Relaxed point defects in LiGeSbTe3 (P1)

Each is one defect in a periodic cell, named by the atoms that it adds and removes. Nearby atoms may have rearranged, and its site needn't be the most stable one. Unless it was free, the lattice is the bulk crystal's, which may come from another functional.

One Te vacancy (Ge10Li10Sb10Te29), relaxed in r2SCAN+rVV10:
59
Lattice="-3.8637 -5.5294 -10.8025 3.5318 -12.4738 0.1337 -2.2941 2.5574 21.8347" pbc="T T T"
Te -2.709 -8.286 -9.753
Te -0.278 -13.592 -8.005
Te -1.388 -6.393 -6.102
Te -2.716 -10.595 -6.012
Li -1.316 -13.031 -5.259
Te -0.109 -15.888 -4.497
Te 1.063 -11.717 -4.32
Ge -2.501 -5.765 -3.641
Te -0.135 -4.536 -2.669
Te -1.433 -8.771 -2.572
Sb -1.314 -15.418 -1.774
Sb -0.032 -11.153 -1.708
Te 0.99 -14.098 -0.562
Te 2.344 -9.872 -0.622
Te -3.771 -5.795 -0.633
Li 3.411 -12.467 0.108
Li -1.219 -4.06 0.093
Li -2.481 -8.252 0.158
Te -0.091 -6.963 1.122
Te -1.373 -11.15 1.188
Ge -0.103 -13.527 1.921
Ge 1.246 -9.318 1.876
Te 2.287 -12.209 2.883
Te -3.904 -8.231 2.948
Te -2.614 -3.987 2.872
Sb -1.186 -6.373 3.725
Sb 0.111 -2.115 3.658
Sb -2.435 -10.563 3.805
Te -0.093 -9.273 4.87
Te -1.38 -13.502 4.954
Li 1.287 -11.704 5.637
Li -3.619 -3.489 5.645
Te -2.52 -6.346 6.611
Te -1.273 -2.154 6.644
Ge 0.091 -4.549 7.314
Ge -2.516 -12.936 7.449
Ge -1.201 -8.709 7.363
Te 1.149 -7.454 8.3
Te -0.175 -11.634 8.42
Te -5.015 -3.318 8.387
Sb -3.618 -5.711 9.212
Sb -2.355 -1.543 9.225
Te -2.565 -8.611 10.333
Te -1.22 -4.511 10.296
Li 0.137 -6.969 11.034
Li -1.247 -10.989 11.15
Te 1.277 -9.819 11.985
Ge -1 0.284 12.648
Ge -3.662 -8.089 12.83
Ge -2.206 -4.288 12.884
Te -1.332 -6.785 13.793
Sb -1.132 -13.49 14.42
Sb 0.245 -9.396 14.67
Te -2.415 0.403 15.627
Li -2.336 -6.279 16.534
Li -0.99 -2.176 16.484
Te 0.063 -5.019 17.481
Ge -0.011 -11.56 18.27
Sb -1.059 -4.378 20.055
